Relaxed structures from a DFT study of P on Ge's site next to interstitial F in SiGe (F-43m)

They can include metastable forms and reference structures, such as a clean host or a free molecule. Learned potentials proposed many of the starting structures, and made any amorphous part.

A periodic cell (FGe127PSi128), relaxed in HSE06:
257
Lattice="-11.1025 11.1025 11.1025 11.1025 -11.1025 11.1025 11.1025 11.1025 -11.1025" pbc="T T T"
Si 9.711 6.941 -6.943
Si 6.946 9.694 -6.902
Ge 8.325 5.551 -5.552
Ge 13.876 5.558 -5.557
Ge 11.098 8.331 -5.555
Ge 8.323 11.13 -5.565
Ge 5.578 13.875 -5.565
Ge 5.545 8.309 -5.535
Si 4.154 4.159 -4.151
Si 9.713 4.165 -4.165
Si 6.936 6.929 -4.155
Si 12.487 6.943 -4.166
Si 4.16 9.711 -4.159
Si 9.72 9.736 -4.177
Si 6.939 12.491 -4.155
Si 4.184 15.272 -4.177
Ge 2.762 2.772 -2.762
Ge 8.327 2.776 -2.775
Ge 5.548 5.544 -2.767
Ge 11.097 5.558 -2.778
Ge 2.772 8.324 -2.772
Ge 8.322 8.341 -2.789
Ge 5.548 11.1 -2.773
Ge 2.789 13.874 -2.789
Si 4.164 1.387 -1.387
Si 9.715 1.388 -1.389
Si 15.257 1.42 -1.397
Si 1.374 4.17 -1.367
Si 6.94 4.161 -1.384
Si 12.484 4.167 -1.396
Si 4.162 6.939 -1.385
Si 9.71 6.951 -1.397
Si 1.387 9.714 -1.385
Si 6.938 9.716 -1.387
Si 4.164 12.49 -1.387
Si 1.399 15.262 -1.397
Ge 13.872 0.004 0.004
Ge -0.014 2.773 0.027
Ge 5.552 2.773 0.001
Ge 11.1 2.78 -0.001
Ge 16.628 2.889 -0.026
Ge 2.777 5.552 0.004
Ge 8.326 5.558 -0.004
Ge 13.859 5.568 -0.005
Ge 0 8.328 0.004
Ge 5.55 8.327 0.001
Ge 11.095 8.336 -0.002
Ge 2.775 11.102 0.001
Ge 8.324 11.104 0.001
Ge 0.006 13.877 -0.004
Ge 5.552 13.876 0.001
Ge 2.784 16.647 -0.002
Ge 0.016 19.411 -0.005
F 16.804 0.151 0.151
Si 17.818 1.164 1.164
Si 4.164 -1.386 1.387
Si 9.715 -1.389 1.388
Si 15.257 -1.396 1.42
Si 1.396 1.389 1.388
Si 6.941 1.383 1.383
Si 12.482 1.386 1.385
Si 4.166 4.163 1.388
Si 9.713 4.167 1.384
Si 15.245 4.201 1.395
Si 1.373 6.925 1.388
Si 6.939 6.94 1.388
Si 12.48 6.948 1.385
Si -1.388 9.718 1.388
Si 4.156 9.708 1.389
Si 9.712 9.718 1.389
Si 1.389 12.491 1.388
Si 6.934 12.485 1.39
Si -1.385 15.264 1.384
Si 4.166 15.263 1.389
Si 1.396 18.031 1.385
Si -1.351 20.797 1.396
Si -1.439 4.113 1.457
P 19.385 2.731 2.731
Ge 2.762 -2.761 2.771
Ge 8.327 -2.775 2.776
Ge -0.014 0.027 2.772
Ge 5.552 0.002 2.773
Ge 11.1 -0.001 2.78
Ge 2.779 2.778 2.778
Ge 8.328 2.771 2.771
Ge 13.879 2.772 2.771
Ge -0.015 5.536 2.791
Ge 5.553 5.551 2.775
Ge 11.102 5.551 2.774
Ge -2.774 8.331 2.778
Ge 2.764 8.316 2.777
Ge 8.327 8.327 2.776
Ge -0.001 11.105 2.775
Ge 5.545 11.097 2.778
Ge 2.775 13.879 2.776
Ge 8.321 13.873 2.777
Ge -0.001 16.654 2.774
Ge 16.628 -0.026 2.889
Si -1.439 1.458 4.113
Si -4.094 4.113 4.113
Si 4.154 -4.151 4.159
Si 9.713 -4.165 4.165
Si 1.374 -1.367 4.169
Si 6.94 -1.384 4.161
Si 12.484 -1.396 4.167
Si 4.166 1.389 4.163
Si 9.713 1.384 4.167
Si 15.245 1.396 4.201
Si 1.395 4.168 4.168
Si 6.941 4.158 4.157
Si 12.492 4.16 4.16
Si -1.384 6.947 4.168
Si 4.165 6.939 4.162
Si 9.716 6.937 4.162
Si -4.163 9.718 4.163
Si 1.387 9.717 4.162
Si 6.939 9.713 4.165
Si -1.394 12.492 4.157
Si 4.162 12.491 4.165
Si -4.168 15.264 4.167
Si 1.386 15.267 4.162
Ge 5.548 -2.767 5.544
Ge -0.015 2.791 5.536
Ge -2.761 5.536 5.536
Ge 8.327 5.544 5.544
Ge 13.882 5.548 5.547
Ge 11.109 8.325 5.546
Ge 8.331 11.101 5.549
Ge -0.008 13.879 5.544
Ge 5.55 13.883 5.549
Ge 8.325 -5.552 5.551
Ge 13.876 -5.557 5.558
Ge 11.097 -2.778 5.558
Ge 2.777 0.004 5.552
Ge 8.326 -0.004 5.558
Ge 13.86 -0.005 5.568
Ge 5.553 2.775 5.55
Ge 11.102 2.774 5.55
Ge 2.78 5.557 5.556
Ge -5.548 8.328 5.552
Ge 0.005 8.331 5.556
Ge 5.551 8.325 5.551
Ge -2.776 11.105 5.55
Ge 2.774 11.103 5.551
Ge -5.556 13.877 5.558
Si 9.711 -6.943 6.941
Si 6.936 -4.154 6.929
Si 12.487 -4.166 6.943
Si 4.162 -1.385 6.939
Si 1.373 1.388 6.925
Si 6.939 1.388 6.94
Si 12.48 1.385 6.948
Si -1.384 4.168 6.947
Si 4.165 4.162 6.938
Si 9.716 4.162 6.937
Si -4.164 6.925 6.925
Si 1.394 6.946 6.946
Si 6.941 6.929 6.929
Si 12.494 6.936 6.936
Si -6.937 9.714 6.939
Si -1.389 9.717 6.938
Si 4.168 9.72 6.937
Si 9.718 9.707 6.933
Si -4.164 12.491 6.94
Si 1.377 12.493 6.929
Si 6.936 12.488 6.931
Si 4.155 15.27 6.933
Si 9.71 -1.397 6.951
Ge 11.098 -5.555 8.331
Ge 5.545 -5.535 8.309
Ge 2.772 -2.772 8.324
Ge 8.322 -2.789 8.341
Ge 0 0.004 8.328
Ge 5.55 0.001 8.327
Ge 11.095 -0.002 8.335
Ge -2.774 2.778 8.331
Ge 2.764 2.777 8.316
Ge 8.327 2.776 8.327
Ge 11.109 5.546 8.325
Ge -5.548 5.552 8.328
Ge 0.005 5.557 8.331
Ge 5.551 5.551 8.325
Ge -8.323 8.324 8.324
Ge -2.775 8.316 8.316
Ge 2.782 8.334 8.334
Ge 8.33 8.312 8.312
Ge -5.551 11.102 8.327
Ge -0.001 11.103 8.325
Ge 5.555 11.107 8.321
Ge 2.76 13.882 8.312
Ge 8.322 13.874 8.328
Si 6.946 -6.901 9.694
Si 4.16 -4.159 9.711
Si 9.72 -4.177 9.735
Si 1.387 -1.385 9.714
Si 6.938 -1.387 9.716
Si -1.388 1.389 9.718
Si 4.156 1.389 9.708
Si 9.712 1.389 9.718
Si -4.163 4.163 9.718
Si 1.387 4.163 9.716
Si 6.939 4.165 9.713
Si -6.936 6.939 9.714
Si -1.389 6.939 9.716
Si 4.168 6.937 9.72
Si 9.718 6.933 9.706
Si -9.711 9.711 9.711
Si -4.163 9.708 9.708
Si 1.385 9.72 9.72
Si 6.97 9.706 9.706
Ge 8.323 -5.565 11.129
Ge 5.548 -2.773 11.1
Ge 2.775 0.001 11.102
Ge 8.324 0.001 11.104
Ge -0.001 2.775 11.104
Ge 5.545 2.778 11.097
Ge 8.331 5.549 11.101
Ge -2.776 5.551 11.104
Ge 2.774 5.551 11.102
Ge -5.551 8.327 11.102
Ge -0.001 8.325 11.102
Ge 5.555 8.321 11.107
Ge -8.325 11.1 11.1
Ge -2.774 11.097 11.097
Ge 8.44 11.077 11.077
Si 6.939 -4.155 12.491
Si 4.164 -1.387 12.489
Si 1.389 1.388 12.491
Si 6.934 1.39 12.485
Si -1.394 4.158 12.492
Si 4.162 4.165 12.491
Si -4.164 6.941 12.49
Si 1.377 6.929 12.493
Si 6.936 6.931 12.488
Ge 5.578 -5.565 13.875
Ge 2.789 -2.789 13.874
Ge 0.006 -0.004 13.877
Ge 5.552 0.001 13.876
Ge 2.775 2.776 13.878
Ge 8.321 2.777 13.873
Ge -0.008 5.544 13.879
Ge 5.55 5.55 13.883
Ge -5.556 5.558 13.877
Ge 2.76 8.312 13.882
Ge 8.322 8.328 13.874
Si 4.184 -4.177 15.272
Si 1.399 -1.397 15.262
Si -1.385 1.384 15.264
Si 4.166 1.389 15.263
Si -4.168 4.167 15.264
Si 1.386 4.162 15.267
Si 4.155 6.933 15.27
Ge 2.784 -0.002 16.647
Ge -0.001 2.774 16.654
Si 1.396 1.385 18.031
Ge 0.016 -0.005 19.411
Si -1.351 1.396 20.797

A periodic cell (FGe127PSi128), relaxed in DD-r2SCAN (7.7% exact exchange):
257
Lattice="-11.0769 11.0769 11.0769 11.0769 -11.0769 11.0769 11.0769 11.0769 -11.0769" pbc="T T T"
Si 9.689 6.926 -6.926
Si 6.93 9.673 -6.885
Ge 8.305 11.103 -5.55
Ge 5.564 13.844 -5.55
Ge 8.306 5.539 -5.538
Ge 13.844 5.546 -5.543
Ge 5.533 8.29 -5.521
Ge 11.074 8.312 -5.541
Si 9.691 4.156 -4.155
Si 15.223 4.158 -4.159
Si 12.459 6.928 -4.156
Si 9.699 9.713 -4.166
Si 4.174 15.238 -4.166
Si 4.146 4.15 -4.141
Si 6.92 6.913 -4.144
Si 4.151 9.69 -4.149
Si 6.924 12.463 -4.144
Ge 2.757 2.766 -2.755
Ge 8.308 2.77 -2.768
Ge 19.381 2.766 -2.766
Ge 5.536 5.532 -2.76
Ge 11.071 5.546 -2.771
Ge 2.767 8.306 -2.764
Ge 8.304 8.322 -2.781
Ge 5.536 11.075 -2.766
Ge 2.783 13.843 -2.781
Si 4.155 1.384 -1.382
Si 9.694 1.385 -1.385
Si 15.219 1.419 -1.395
Si 1.372 4.161 -1.364
Si 6.924 4.152 -1.38
Si 12.455 4.158 -1.392
Si 4.154 6.924 -1.381
Si 9.688 6.935 -1.392
Si 1.385 9.693 -1.381
Si 6.922 9.694 -1.383
Si 4.155 12.461 -1.383
Si 1.397 15.227 -1.392
Ge 13.841 0.005 0.005
Ge -0.013 2.767 0.026
Ge 5.54 2.767 0.002
Ge 11.075 2.774 0
Ge 16.589 2.884 -0.025
Ge 2.771 5.54 0.005
Ge 8.307 5.545 -0.003
Ge 13.828 5.556 -0.004
Ge 0.001 8.31 0.005
Ge 5.538 8.308 0.002
Ge 11.07 8.317 -0.001
Ge 2.77 11.077 0.002
Ge 8.305 11.079 0.002
Ge 0.007 13.846 -0.003
Ge 5.54 13.844 0.002
Ge 2.778 16.609 -0.001
Ge 0.017 19.367 -0.004
F 16.768 0.153 0.154
Si 17.778 1.163 1.163
Si 4.155 -1.383 1.385
Si 9.694 -1.385 1.386
Si 15.219 -1.395 1.419
Si 1.393 1.386 1.386
Si 6.925 1.38 1.38
Si 12.454 1.383 1.383
Si 4.157 4.154 1.386
Si 9.691 4.158 1.382
Si 15.211 4.192 1.393
Si 1.371 6.91 1.385
Si 6.923 6.925 1.385
Si 12.451 6.932 1.383
Si -1.385 9.696 1.386
Si 4.147 9.686 1.386
Si 9.69 9.696 1.386
Si 1.386 12.462 1.385
Si 6.918 12.457 1.388
Si -1.381 15.23 1.382
Si 4.157 15.229 1.386
Si 1.393 17.99 1.383
Si -1.347 20.75 1.393
Si -1.432 4.107 1.45
P 19.342 2.727 2.727
Ge 2.757 -2.755 2.766
Ge 8.308 -2.768 2.77
Ge 19.381 -2.767 2.766
Ge -0.013 0.026 2.767
Ge 5.54 0.002 2.768
Ge 11.075 -0.001 2.774
Ge 2.773 2.772 2.772
Ge 8.309 2.765 2.765
Ge 13.848 2.766 2.766
Ge -0.014 5.525 2.784
Ge 5.54 5.538 2.77
Ge 11.077 5.538 2.769
Ge -2.767 8.312 2.772
Ge 2.759 8.298 2.771
Ge 8.308 8.308 2.771
Ge -0.001 11.079 2.77
Ge 5.533 11.072 2.772
Ge 2.77 13.847 2.771
Ge 8.303 13.842 2.772
Ge -0.001 16.616 2.769
Ge 16.589 -0.026 2.884
Si -1.432 1.45 4.107
Si -4.089 4.107 4.107
Si 6.925 4.148 4.148
Si -1.391 12.464 4.148
Si 9.691 -4.155 4.156
Si 15.223 -4.16 4.159
Si 4.146 -4.141 4.151
Si 1.372 -1.364 4.161
Si 6.924 -1.381 4.152
Si 12.455 -1.392 4.159
Si 4.157 1.386 4.155
Si 9.691 1.381 4.158
Si 15.211 1.392 4.192
Si 1.392 4.159 4.159
Si 12.464 4.151 4.151
Si -1.38 6.931 4.159
Si 4.156 6.923 4.154
Si 9.694 6.922 4.153
Si -4.153 9.696 4.155
Si 1.384 9.695 4.154
Si 6.923 9.691 4.156
Si 4.153 12.462 4.156
Si -4.158 15.23 4.158
Si 1.383 15.233 4.153
Ge 8.306 -5.539 5.539
Ge 13.844 -5.544 5.546
Ge 5.536 -2.76 5.532
Ge 11.071 -2.771 5.546
Ge 2.771 0.005 5.54
Ge 8.307 -0.004 5.546
Ge -0.014 2.784 5.525
Ge 5.54 2.769 5.539
Ge 11.077 2.768 5.539
Ge -2.755 5.525 5.525
Ge 2.773 5.544 5.544
Ge 8.308 5.531 5.532
Ge 13.85 5.536 5.536
Ge -5.534 8.31 5.54
Ge 0.005 8.312 5.544
Ge 5.538 8.307 5.539
Ge 11.084 8.306 5.533
Ge -2.769 11.079 5.539
Ge 2.768 11.077 5.539
Ge 8.312 11.076 5.537
Ge -5.542 13.846 5.546
Ge -0.008 13.847 5.532
Ge 5.537 13.851 5.537
Ge 13.828 -0.005 5.556
Si 9.689 -6.926 6.926
Si 12.459 -4.156 6.928
Si 6.92 -4.145 6.914
Si 4.154 -1.381 6.924
Si 9.688 -1.392 6.936
Si 1.371 1.385 6.91
Si 6.923 1.385 6.925
Si 12.451 1.382 6.933
Si -1.38 4.159 6.931
Si 4.156 4.153 6.923
Si 9.694 4.153 6.922
Si -4.154 6.91 6.91
Si 1.391 6.93 6.931
Si 6.925 6.913 6.913
Si 12.466 6.921 6.921
Si -6.92 9.693 6.924
Si -1.386 9.695 6.923
Si 4.159 9.698 6.922
Si 9.696 9.685 6.917
Si -4.154 12.462 6.925
Si 1.374 12.464 6.913
Si 6.921 12.46 6.916
Ge 5.533 -5.521 8.29
Ge 11.074 -5.541 8.312
Ge 2.767 -2.765 8.306
Ge 8.304 -2.781 8.322
Ge 0.001 0.004 8.31
Ge 5.538 0.002 8.309
Ge 11.07 -0.002 8.317
Ge -2.767 2.772 8.312
Ge 2.759 2.771 8.298
Ge 8.308 2.77 8.309
Ge -5.534 5.54 8.31
Ge 0.005 5.544 8.313
Ge 5.538 5.539 8.307
Ge 11.084 5.533 8.306
Ge -8.304 8.306 8.306
Ge -2.768 8.298 8.298
Ge 2.777 8.315 8.316
Ge 8.313 8.291 8.291
Ge -5.537 11.077 8.309
Ge 0 11.077 8.307
Ge 5.543 11.082 8.303
Ge 2.752 13.852 8.291
Si 6.93 -6.885 9.673
Si 9.699 -4.166 9.713
Si 4.151 -4.149 9.69
Si 1.385 -1.381 9.693
Si 6.922 -1.383 9.695
Si -1.385 1.386 9.696
Si 4.147 1.386 9.686
Si 9.69 1.386 9.697
Si -4.153 4.154 9.696
Si 1.384 4.153 9.695
Si 6.923 4.156 9.692
Si -6.92 6.924 9.693
Si -1.386 6.923 9.695
Si 4.159 6.922 9.699
Si 9.696 6.917 9.685
Si -9.688 9.69 9.69
Si -4.153 9.686 9.686
Si 1.383 9.698 9.699
Si 6.957 9.681 9.682
Ge 8.305 -5.551 11.103
Ge 5.536 -2.766 11.075
Ge 2.77 0.002 11.077
Ge 8.305 0.002 11.079
Ge -0.001 2.769 11.08
Ge 5.533 2.772 11.072
Ge -2.769 5.538 11.08
Ge 2.768 5.539 11.078
Ge 8.312 5.537 11.077
Ge -5.537 8.308 11.077
Ge 0 8.307 11.078
Ge 5.543 8.303 11.082
Ge -8.305 11.075 11.075
Ge -2.767 11.072 11.072
Ge 8.422 11.051 11.052
Si 6.924 -4.145 12.463
Si 4.155 -1.383 12.462
Si 1.386 1.385 12.463
Si 6.918 1.387 12.457
Si -1.391 4.148 12.464
Si 4.153 4.156 12.463
Si -4.154 6.925 12.463
Si 1.374 6.913 12.464
Si 6.921 6.916 12.46
Ge 5.564 -5.551 13.844
Ge 2.783 -2.781 13.843
Ge 0.007 -0.004 13.846
Ge 5.54 0.002 13.845
Ge 2.77 2.77 13.847
Ge 8.303 2.771 13.842
Ge -5.542 5.545 13.846
Ge -0.008 5.531 13.847
Ge 5.537 5.537 13.851
Ge 2.752 8.291 13.852
Si 4.174 -4.166 15.238
Si 1.397 -1.392 15.227
Si -1.381 1.381 15.23
Si 4.157 1.386 15.229
Si -4.158 4.158 15.23
Si 1.383 4.153 15.233
Ge 2.778 -0.002 16.609
Ge -0.001 2.768 16.616
Si 1.393 1.382 17.991
Ge 0.017 -0.005 19.367
Si -1.347 1.392 20.75

A periodic cell (FGe127PSi128), relaxed in r2SCAN:
257
Lattice="-11.0934 11.0934 11.0934 11.0934 -11.0934 11.0934 11.0934 11.0934 -11.0934" pbc="T T T"
Si 9.703 6.937 -6.936
Si 6.94 9.687 -6.895
Ge 13.865 5.554 -5.552
Ge 8.317 11.119 -5.558
Ge 5.572 13.864 -5.558
Ge 8.319 5.547 -5.547
Ge 5.541 8.302 -5.529
Ge 11.09 8.324 -5.549
Si 9.705 4.162 -4.161
Si 15.246 4.165 -4.166
Si 6.931 6.923 -4.15
Si 12.477 6.938 -4.162
Si 4.157 9.704 -4.155
Si 9.713 9.727 -4.172
Si 6.934 12.481 -4.15
Si 4.18 15.261 -4.172
Si 4.152 4.156 -4.147
Ge 2.761 2.77 -2.759
Ge 8.321 2.774 -2.772
Ge 19.409 2.77 -2.77
Ge 5.545 5.54 -2.764
Ge 11.088 5.554 -2.775
Ge 2.771 8.318 -2.769
Ge 8.316 8.334 -2.785
Ge 5.544 11.091 -2.77
Ge 2.787 13.863 -2.785
Si 4.161 1.386 -1.384
Si 9.708 1.387 -1.387
Si 15.243 1.422 -1.397
Si 1.374 4.167 -1.366
Si 6.934 4.158 -1.382
Si 12.474 4.165 -1.394
Si 4.16 6.934 -1.383
Si 9.703 6.946 -1.394
Si 1.387 9.707 -1.383
Si 6.933 9.709 -1.385
Si 4.161 12.48 -1.385
Si 1.399 15.25 -1.394
Ge 13.861 0.005 0.005
Ge -0.012 2.771 0.026
Ge 5.548 2.771 0.002
Ge 11.092 2.778 0
Ge 16.615 2.888 -0.025
Ge 2.775 5.548 0.005
Ge 8.319 5.554 -0.003
Ge 13.848 5.564 -0.004
Ge 0.001 8.322 0.005
Ge 5.546 8.321 0.002
Ge 11.086 8.329 -0.001
Ge 2.774 11.093 0.002
Ge 8.318 11.095 0.002
Ge 0.007 13.866 -0.003
Ge 5.548 13.865 0.002
Ge 2.782 16.633 -0.001
Ge 0.017 19.395 -0.004
F 16.795 0.155 0.155
Si 17.809 1.17 1.17
Si 4.161 -1.385 1.387
Si 9.708 -1.388 1.388
Si 15.243 -1.397 1.422
Si 1.395 1.388 1.388
Si 6.936 1.382 1.382
Si 12.472 1.385 1.385
Si 4.163 4.16 1.388
Si 9.705 4.164 1.383
Si 15.233 4.198 1.394
Si 1.373 6.92 1.387
Si 6.934 6.935 1.387
Si 12.47 6.943 1.385
Si -1.387 9.71 1.388
Si 4.153 9.7 1.389
Si 9.704 9.711 1.388
Si 1.388 12.481 1.387
Si 6.928 12.475 1.39
Si -1.383 15.253 1.384
Si 4.164 15.251 1.388
Si 1.396 18.017 1.385
Si -1.349 20.78 1.394
Si -1.434 4.113 1.452
P 19.37 2.731 2.731
Ge 2.761 -2.759 2.77
Ge 8.321 -2.773 2.775
Ge 19.409 -2.771 2.77
Ge -0.012 0.026 2.771
Ge 5.548 0.002 2.772
Ge 11.092 -0.001 2.778
Ge 2.777 2.776 2.776
Ge 8.322 2.769 2.769
Ge 13.869 2.77 2.77
Ge -0.014 5.533 2.788
Ge 5.549 5.546 2.774
Ge 11.093 5.546 2.773
Ge -2.771 8.324 2.776
Ge 2.763 8.31 2.776
Ge 8.32 8.321 2.775
Ge -0.001 11.096 2.774
Ge 5.541 11.088 2.776
Ge 2.774 13.868 2.775
Ge 8.315 13.862 2.776
Ge -0.001 16.641 2.773
Ge 16.615 -0.025 2.889
Si -1.434 1.452 4.113
Si -4.096 4.113 4.113
Si 9.705 -4.161 4.162
Si 15.246 -4.166 4.165
Si 4.152 -4.148 4.157
Si 1.374 -1.366 4.167
Si 6.934 -1.383 4.158
Si 12.474 -1.394 4.165
Si 4.163 1.388 4.161
Si 9.705 1.383 4.164
Si 15.233 1.394 4.199
Si 1.394 4.165 4.165
Si 6.936 4.154 4.155
Si 12.483 4.157 4.157
Si -1.382 6.941 4.165
Si 4.162 6.933 4.16
Si 9.708 6.932 4.159
Si -4.159 9.71 4.161
Si 1.386 9.709 4.16
Si 6.934 9.706 4.162
Si -1.393 12.483 4.155
Si 4.159 12.481 4.162
Si -4.164 15.253 4.164
Si 1.385 15.255 4.159
Ge 8.319 -5.547 5.547
Ge 5.545 -2.764 5.54
Ge 2.775 0.005 5.548
Ge -0.014 2.788 5.533
Ge 5.549 2.774 5.547
Ge 11.093 2.772 5.547
Ge -2.759 5.533 5.533
Ge 8.32 5.54 5.54
Ge 13.87 5.544 5.544
Ge -5.543 8.322 5.548
Ge 5.546 8.319 5.547
Ge 11.1 8.318 5.542
Ge -2.774 11.096 5.547
Ge 2.772 11.094 5.547
Ge 8.324 11.093 5.546
Ge -0.008 13.868 5.54
Ge 5.546 13.871 5.546
Ge 13.865 -5.552 5.554
Ge 11.088 -2.775 5.554
Ge 8.319 -0.004 5.554
Ge 13.848 -0.005 5.564
Ge 2.777 5.552 5.552
Ge 0.005 8.325 5.552
Ge -5.551 13.866 5.554
Si 9.703 -6.937 6.937
Si 6.931 -4.151 6.924
Si 12.477 -4.162 6.938
Si 4.16 -1.383 6.934
Si 9.703 -1.395 6.946
Si 1.373 1.387 6.921
Si 6.934 1.387 6.935
Si 12.47 1.384 6.943
Si -1.382 4.165 6.942
Si 4.162 4.16 6.933
Si 9.708 4.159 6.932
Si -4.161 6.92 6.921
Si 1.394 6.941 6.941
Si 6.936 6.923 6.924
Si 12.484 6.931 6.931
Si -6.93 9.707 6.934
Si -1.388 9.709 6.933
Si 4.166 9.713 6.932
Si 9.711 9.699 6.928
Si -4.16 12.481 6.935
Si 1.376 12.483 6.924
Si 6.931 12.478 6.926
Ge 5.541 -5.529 8.302
Ge 11.09 -5.55 8.324
Ge 2.771 -2.769 8.318
Ge 8.316 -2.786 8.334
Ge 0.001 0.005 8.323
Ge 5.546 0.002 8.321
Ge 11.086 -0.002 8.33
Ge -2.771 2.776 8.325
Ge 2.763 2.775 8.311
Ge 8.32 2.774 8.321
Ge -5.543 5.548 8.323
Ge 5.546 5.547 8.319
Ge 11.1 5.541 8.319
Ge 0.005 5.552 8.325
Ge -8.316 8.318 8.318
Ge -2.772 8.31 8.311
Ge 2.781 8.328 8.328
Ge 8.325 8.304 8.304
Ge -5.545 11.093 8.321
Ge 0 11.094 8.319
Ge 5.551 11.098 8.315
Ge 2.757 13.873 8.304
Si 6.94 -6.895 9.687
Si 4.157 -4.155 9.704
Si 9.713 -4.172 9.727
Si 1.387 -1.383 9.707
Si 6.933 -1.385 9.709
Si -1.387 1.388 9.711
Si 4.153 1.388 9.701
Si 9.704 1.388 9.711
Si -4.159 4.16 9.711
Si 1.386 4.16 9.709
Si 6.934 4.162 9.706
Si -6.93 6.934 9.707
Si -1.388 6.933 9.709
Si 4.166 6.932 9.713
Si 9.711 6.927 9.7
Si -9.702 9.704 9.704
Si -4.159 9.7 9.701
Si 1.385 9.713 9.713
Si 6.968 9.696 9.697
Ge 8.317 -5.558 11.119
Ge 5.544 -2.77 11.091
Ge 2.774 0.002 11.094
Ge 8.318 0.002 11.096
Ge -0.001 2.774 11.096
Ge 5.541 2.776 11.088
Ge -2.774 5.546 11.096
Ge 2.772 5.547 11.094
Ge 8.324 5.545 11.093
Ge -5.545 8.321 11.094
Ge 0 8.319 11.094
Ge 5.551 8.315 11.099
Ge -8.317 11.091 11.092
Ge -2.771 11.088 11.088
Ge 8.435 11.068 11.069
Si 6.934 -4.151 12.482
Si 4.161 -1.385 12.48
Si 1.388 1.387 12.481
Si 6.928 1.389 12.476
Si -1.393 4.154 12.483
Si 4.159 4.162 12.481
Si -4.16 6.935 12.481
Si 1.376 6.923 12.483
Si 6.931 6.926 12.479
Ge 5.572 -5.559 13.864
Ge 2.787 -2.786 13.863
Ge 0.007 -0.004 13.867
Ge 5.548 0.002 13.865
Ge 2.774 2.774 13.868
Ge 8.315 2.776 13.862
Ge -0.008 5.54 13.868
Ge 5.546 5.545 13.872
Ge -5.551 5.554 13.867
Ge 2.757 8.304 13.873
Si 4.18 -4.172 15.261
Si 1.399 -1.395 15.25
Si -1.383 1.383 15.253
Si 4.164 1.388 15.251
Si -4.164 4.164 15.253
Si 1.385 4.159 15.256
Ge 2.782 -0.002 16.634
Ge -0.001 2.772 16.641
Si 1.396 1.384 18.017
Ge 0.017 -0.005 19.396
Si -1.349 1.394 20.781
